Relaxed structures: P63/mmc Zr2InN(0001) on Fm-3m Cu(110)

8 cells of Zr2InN(0001) on 8 of Cu(110), with [1-540] along [3-3-2]; the film is strained by +0.9% and −4.5% in the plane and +1.3% along its normal. The learned potential PET-MAD placed the film on the substrate, for up to three pairs of terminations. DFT then relaxed up to 6 Å on each side of the interface, with the rest of the substrate held and the rest of the film rigid, and the same atoms of each slab alone.

The interface (80 Cu, 16 In, 16 N and 32 Zr atoms), relaxed in r2SCAN+rVV10:
144
Lattice="-7.5718 -3.5694 0 5.0479 -7.1388 0 0 0 40.32" pbc="T T F"
Cu -3.782 -8.925 7.261
Cu -1.258 -8.925 7.261
Cu -6.306 -5.356 7.261
Cu -3.782 -5.356 7.261
Cu -1.258 -5.356 7.261
Cu 1.266 -5.356 7.261
Cu -3.782 -1.787 7.261
Cu -1.258 -1.787 7.261
Cu -5.044 -7.141 8.396
Cu -2.52 -7.141 8.396
Cu 0.004 -7.141 8.396
Cu 2.528 -7.141 8.396
Cu -7.568 -3.571 8.396
Cu -5.044 -3.571 8.396
Cu -2.52 -3.571 8.396
Cu 0.004 -3.571 8.396
Cu -3.781 -8.923 9.693
Cu -1.257 -8.923 9.693
Cu -6.305 -5.354 9.693
Cu -3.781 -5.354 9.693
Cu -1.257 -5.354 9.693
Cu 1.267 -5.354 9.693
Cu -3.781 -1.785 9.693
Cu -1.257 -1.785 9.693
Cu -5.046 -7.139 10.928
Cu -2.523 -7.139 10.928
Cu 0.001 -7.139 10.928
Cu 2.525 -7.139 10.928
Cu -7.57 -3.57 10.928
Cu -5.046 -3.57 10.928
Cu -2.523 -3.57 10.928
Cu 0.001 -3.57 10.928
Cu -1.262 -8.924 12.167
Cu -3.786 -5.354 12.167
Cu -1.262 -5.354 12.167
Cu 1.262 -5.354 12.167
Cu 3.786 -5.354 12.167
Cu -3.786 -1.785 12.167
Cu -1.262 -1.785 12.167
Cu 1.262 -1.785 12.167
Cu -5.048 -7.136 13.435
Cu -2.521 -7.129 13.448
Cu 0.001 -7.125 13.442
Cu 2.517 -7.135 13.426
Cu -5.045 -3.579 13.431
Cu -2.529 -3.584 13.444
Cu -0.002 -3.58 13.437
Cu -0.001 -0.002 13.406
Cu -1.26 -8.925 14.665
Cu -3.778 -5.373 14.746
Cu -1.266 -5.351 14.729
Cu 1.256 -5.341 14.737
Cu 3.78 -5.347 14.661
Cu -3.794 -1.79 14.695
Cu -1.273 -1.787 14.661
Cu 1.268 -1.795 14.669
Cu 2.437 -7.169 15.91
Cu -0.02 -7.141 15.949
Cu -4.971 -3.567 15.924
Cu 0 -0.007 15.857
Cu -2.527 -7.154 15.993
Cu -5.046 -7.136 15.955
Cu -2.524 -3.563 15.96
Cu -0.002 -3.545 15.95
Cu -1.227 -9.037 17.131
Cu 3.648 -5.509 17.099
Cu -6.191 -5.225 17.137
Cu -1.288 -1.68 17.141
Cu 1.25 -8.915 17.347
Cu -1.269 -5.318 17.279
Cu 1.156 -5.358 17.402
Cu -3.684 -5.373 17.502
Cu -2.681 -7.677 18.415
Cu -0.325 -7.165 18.39
Cu 2.514 -3.597 18.382
Cu -2.253 -3.478 18.411
Cu 0.139 -3.17 18.37
Cu -0.001 -0.008 18.369
Cu 2.445 -7.142 18.472
Cu -4.993 -3.553 18.48
Zr -5.614 -5.554 20.443
Zr 3.013 -5.21 20.443
Zr -1.462 -9.549 20.517
Zr -1.139 -1.216 20.489
Zr 0.795 -7.421 20.638
Zr -2.434 -6.429 20.554
Zr -0.208 -4.339 20.563
Zr -3.404 -3.364 20.658
N -1.069 -7.784 21.838
N -4.221 -6.918 21.766
N 4.33 -6.497 21.767
N 1.207 -5.599 21.771
N 0.226 -2.497 21.783
N -2.003 -4.682 21.852
N -5.189 -3.801 21.856
N -2.91 -1.584 21.853
Zr -6.957 -4.237 23.042
Zr 1.59 -3.79 23.033
Zr 0.299 -9.133 23.105
Zr -2.853 -8.244 23.051
Zr 2.541 -6.9 23.067
Zr -0.623 -6.006 23.087
Zr -3.803 -5.142 23.078
Zr -1.565 -2.897 23.082
In -1.504 -9.567 25.568
In 0.704 -7.336 25.568
In -2.451 -6.444 25.568
In -5.606 -5.551 25.568
In 2.913 -5.105 25.568
In -0.242 -4.213 25.568
In -3.397 -3.321 25.568
In -1.189 -1.09 25.568
Zr 0.308 -9.15 28.06
Zr -2.847 -8.258 28.06
Zr 2.516 -6.919 28.06
Zr -0.638 -6.027 28.06
Zr -3.793 -5.135 28.06
Zr -6.948 -4.242 28.06
Zr 1.57 -3.796 28.06
Zr -1.585 -2.904 28.06
N -1.058 -7.813 29.348
N -4.213 -6.92 29.348
N 4.305 -6.474 29.348
N 1.15 -5.582 29.348
N -2.005 -4.689 29.348
N -5.16 -3.797 29.348
N 0.204 -2.459 29.348
N -2.951 -1.566 29.348
Zr -1.476 -9.6 30.598
Zr 0.733 -7.369 30.598
Zr -2.422 -6.477 30.598
Zr -5.577 -5.585 30.598
Zr 2.941 -5.138 30.598
Zr -0.214 -4.246 30.598
Zr -3.369 -3.354 30.598
Zr -1.16 -1.123 30.598
In 0.326 -9.172 33.127
In -2.829 -8.28 33.127
In 2.535 -6.942 33.127
In -0.62 -6.049 33.127
In -3.775 -5.157 33.127
In -6.93 -4.265 33.127
In 1.588 -3.818 33.127
In -1.567 -2.926 33.127

The strained slab of P63/mmc Zr2InN(0001) alone (16 In, 16 N and 32 Zr atoms), relaxed in r2SCAN+rVV10:
64
Lattice="-7.5718 -3.5694 0 5.0479 -7.1388 0 0 0 25.6" pbc="T T F"
Zr -1.49 -9.615 6.527
Zr 0.719 -7.384 6.527
Zr -2.437 -6.491 6.527
Zr -5.591 -5.599 6.527
Zr 2.927 -5.153 6.527
Zr -0.228 -4.261 6.527
Zr -3.383 -3.368 6.527
Zr -1.174 -1.137 6.527
N -1.059 -7.821 7.795
N -4.214 -6.929 7.795
N 4.304 -6.483 7.795
N 1.149 -5.59 7.795
N -2.006 -4.698 7.795
N -5.161 -3.805 7.795
N 0.203 -2.467 7.795
N -2.952 -1.575 7.795
Zr 0.303 -9.144 9.029
Zr -2.852 -8.252 9.029
Zr 2.512 -6.913 9.029
Zr -0.643 -6.021 9.029
Zr -3.798 -5.129 9.029
Zr -6.953 -4.236 9.029
Zr 1.565 -3.79 9.029
Zr -1.59 -2.898 9.029
In -1.508 -9.572 11.53
In 0.701 -7.341 11.53
In -2.454 -6.448 11.53
In -5.609 -5.556 11.53
In 2.909 -5.11 11.53
In -0.246 -4.217 11.53
In -3.401 -3.325 11.53
In -1.192 -1.094 11.53
Zr 0.304 -9.155 14.022
Zr -2.851 -8.263 14.022
Zr 2.513 -6.924 14.022
Zr -0.642 -6.032 14.022
Zr -3.797 -5.139 14.022
Zr -6.952 -4.247 14.022
Zr 1.566 -3.801 14.022
Zr -1.589 -2.909 14.022
N -1.062 -7.817 15.311
N -4.217 -6.925 15.311
N 4.302 -6.479 15.311
N 1.147 -5.586 15.311
N -2.008 -4.694 15.311
N -5.163 -3.802 15.311
N 0.2 -2.463 15.311
N -2.955 -1.571 15.311
Zr -1.479 -9.605 16.561
Zr 0.729 -7.374 16.561
Zr -2.426 -6.482 16.561
Zr -5.581 -5.589 16.561
Zr 2.938 -5.143 16.561
Zr -0.217 -4.251 16.561
Zr -3.372 -3.358 16.561
Zr -1.164 -1.127 16.561
In 0.323 -9.177 19.09
In -2.832 -8.285 19.09
In 2.531 -6.946 19.09
In -0.624 -6.054 19.09
In -3.779 -5.162 19.09
In -6.934 -4.269 19.09
In 1.584 -3.823 19.09
In -1.57 -2.931 19.09

The interface (80 Cu, 16 In, 16 N and 32 Zr atoms), relaxed in r2SCAN+rVV10:
144
Lattice="-7.5718 -3.5694 0 5.0479 -7.1388 0 0 0 40.32" pbc="T T F"
Cu -3.782 -8.925 7.316
Cu -1.258 -8.925 7.316
Cu -6.306 -5.356 7.316
Cu -3.782 -5.356 7.316
Cu -1.258 -5.356 7.316
Cu 1.266 -5.356 7.316
Cu -3.782 -1.787 7.316
Cu -1.258 -1.787 7.316
Cu -5.044 -7.141 8.451
Cu -2.52 -7.141 8.451
Cu 0.004 -7.141 8.451
Cu 2.528 -7.141 8.451
Cu -7.568 -3.571 8.451
Cu -5.044 -3.571 8.451
Cu -2.52 -3.571 8.451
Cu 0.004 -3.571 8.451
Cu -3.781 -8.923 9.749
Cu -1.257 -8.923 9.749
Cu -6.305 -5.354 9.749
Cu -3.781 -5.354 9.749
Cu -1.257 -5.354 9.749
Cu 1.267 -5.354 9.749
Cu -3.781 -1.785 9.749
Cu -1.257 -1.785 9.749
Cu -5.046 -7.139 10.984
Cu -2.523 -7.139 10.984
Cu 0.001 -7.139 10.984
Cu 2.525 -7.139 10.984
Cu -7.57 -3.57 10.984
Cu -5.046 -3.57 10.984
Cu -2.523 -3.57 10.984
Cu 0.001 -3.57 10.984
Cu -1.262 -8.924 12.222
Cu -3.786 -5.354 12.222
Cu -1.262 -5.354 12.222
Cu 1.262 -5.354 12.222
Cu 3.786 -5.354 12.222
Cu -3.786 -1.785 12.222
Cu -1.262 -1.785 12.222
Cu 1.262 -1.785 12.222
Cu -5.041 -7.147 13.483
Cu -2.519 -7.148 13.504
Cu 0.001 -7.135 13.464
Cu 2.523 -7.13 13.49
Cu 5.042 -7.136 13.494
Cu -5.051 -3.573 13.476
Cu -2.526 -3.569 13.492
Cu -0.002 -3.572 13.479
Cu -1.257 -8.935 14.749
Cu 1.26 -8.923 14.73
Cu -3.785 -5.36 14.741
Cu -1.27 -5.353 14.747
Cu 1.262 -5.338 14.737
Cu -1.269 -1.787 14.738
Cu 1.259 -1.795 14.72
Cu -3.779 -8.922 14.772
Cu -0.005 -7.124 15.929
Cu -5.01 -7.13 15.987
Cu -2.498 -7.133 16.03
Cu 2.506 -7.133 15.988
Cu -5.054 -3.598 15.967
Cu -2.548 -3.58 15.99
Cu -0.012 -3.566 15.974
Cu -0.014 -0.017 16
Cu -3.837 -1.829 17.246
Cu -1.335 -1.822 17.244
Cu 1.253 -1.831 17.203
Cu -1.293 -8.985 17.296
Cu -3.759 -8.935 17.345
Cu -3.726 -5.359 17.295
Cu 1.304 -5.261 17.261
Cu -1.26 -5.246 17.322
Cu 0.032 -7.082 18.257
Cu 2.439 -7.093 18.42
Cu -5.153 -3.674 18.408
Cu -2.398 -7.185 18.509
Cu -4.97 -7.052 18.498
Cu 0.065 -3.5 18.51
Cu -0.09 -0.215 18.491
Cu -2.594 -3.475 18.566
In 1.923 -5.198 20.366
In 1.169 -1.84 20.391
In -2.408 -9.372 20.484
In -1.889 -1.244 20.479
In -3.483 -6.307 20.633
In -1.17 -4.319 20.609
In -0.291 -7.323 20.69
In -4.253 -3.156 20.695
Zr -3.755 -8.233 23.04
Zr 1.643 -6.884 23.019
Zr 0.692 -3.759 23.004
Zr -0.254 -0.642 23.02
Zr -0.597 -9.104 23.085
Zr -1.551 -5.972 23.09
Zr -4.706 -5.09 23.073
Zr -2.459 -2.853 23.079
N 1.21 -8.672 24.323
N -1.964 -7.787 24.329
N -5.108 -6.9 24.327
N 3.423 -6.455 24.325
N 0.276 -5.556 24.309
N -2.906 -4.655 24.33
N -6.059 -3.77 24.338
N -0.661 -2.431 24.325
Zr -2.362 -9.587 25.588
Zr -0.154 -7.356 25.588
Zr -3.309 -6.464 25.588
Zr 2.055 -5.125 25.588
Zr -1.1 -4.233 25.588
Zr -4.255 -3.341 25.588
Zr 1.108 -2.002 25.588
Zr -2.047 -1.11 25.588
In -0.547 -9.173 28.082
In -3.702 -8.281 28.082
In 1.661 -6.942 28.082
In -1.494 -6.05 28.082
In -4.649 -5.158 28.082
In 0.715 -3.819 28.082
In -2.44 -2.927 28.082
In -0.232 -0.696 28.082
Zr -2.368 -9.577 30.57
Zr -0.159 -7.346 30.57
Zr -3.314 -6.453 30.57
Zr 2.049 -5.115 30.57
Zr -1.106 -4.223 30.57
Zr -4.261 -3.33 30.57
Zr 1.103 -1.992 30.57
Zr -2.052 -1.099 30.57
N 1.209 -8.684 31.791
N -1.946 -7.792 31.791
N -5.1 -6.899 31.791
N 3.418 -6.453 31.791
N 0.263 -5.561 31.791
N -2.892 -4.669 31.791
N -6.047 -3.776 31.791
N -0.684 -2.438 31.791
Zr -0.563 -9.147 33.1
Zr -3.718 -8.254 33.1
Zr 1.645 -6.916 33.1
Zr -1.509 -6.024 33.1
Zr -4.664 -5.131 33.1
Zr 0.699 -3.793 33.1
Zr -2.456 -2.9 33.1
Zr -0.247 -0.67 33.1

The strained slab of P63/mmc Zr2InN(0001) alone (16 In, 16 N and 32 Zr atoms), relaxed in r2SCAN+rVV10:
64
Lattice="-7.5718 -3.5694 0 5.0479 -7.1388 0 0 0 25.6" pbc="T T F"
In -2.39 -9.536 6.524
In -0.182 -7.305 6.524
In -3.337 -6.413 6.524
In 2.027 -5.075 6.524
In -1.128 -4.182 6.524
In -4.283 -3.29 6.524
In 1.08 -1.951 6.524
In -2.075 -1.059 6.524
Zr -0.582 -9.11 9.041
Zr -3.737 -8.218 9.041
Zr 1.626 -6.88 9.041
Zr -1.529 -5.987 9.041
Zr -4.684 -5.095 9.041
Zr 0.68 -3.756 9.041
Zr -2.475 -2.864 9.041
Zr -0.267 -0.633 9.041
N 1.21 -8.672 10.323
N -1.945 -7.779 10.323
N -5.1 -6.887 10.323
N 3.419 -6.441 10.323
N 0.264 -5.549 10.323
N -2.891 -4.656 10.323
N -6.046 -3.764 10.323
N -0.683 -2.425 10.323
Zr -2.36 -9.575 11.578
Zr -0.152 -7.344 11.578
Zr -3.307 -6.452 11.578
Zr 2.057 -5.113 11.578
Zr -1.098 -4.221 11.578
Zr -4.253 -3.328 11.578
Zr 1.11 -1.99 11.578
Zr -2.045 -1.097 11.578
In -0.545 -9.161 14.072
In -3.7 -8.268 14.072
In 1.663 -6.93 14.072
In -1.492 -6.037 14.072
In -4.647 -5.145 14.072
In 0.717 -3.807 14.072
In -2.438 -2.914 14.072
In -0.23 -0.683 14.072
Zr -2.366 -9.564 16.559
Zr -0.157 -7.333 16.559
Zr -3.312 -6.441 16.559
Zr 2.051 -5.102 16.559
Zr -1.104 -4.21 16.559
Zr -4.258 -3.318 16.559
Zr 1.105 -1.979 16.559
Zr -2.05 -1.087 16.559
N 1.212 -8.672 17.78
N -1.943 -7.779 17.78
N -5.098 -6.887 17.78
N 3.42 -6.441 17.78
N 0.265 -5.548 17.78
N -2.89 -4.656 17.78
N -6.045 -3.764 17.78
N -0.681 -2.425 17.78
Zr -0.561 -9.134 19.09
Zr -3.716 -8.242 19.09
Zr 1.648 -6.903 19.09
Zr -1.507 -6.011 19.09
Zr -4.662 -5.119 19.09
Zr 0.701 -3.78 19.09
Zr -2.454 -2.888 19.09
Zr -0.245 -0.657 19.09
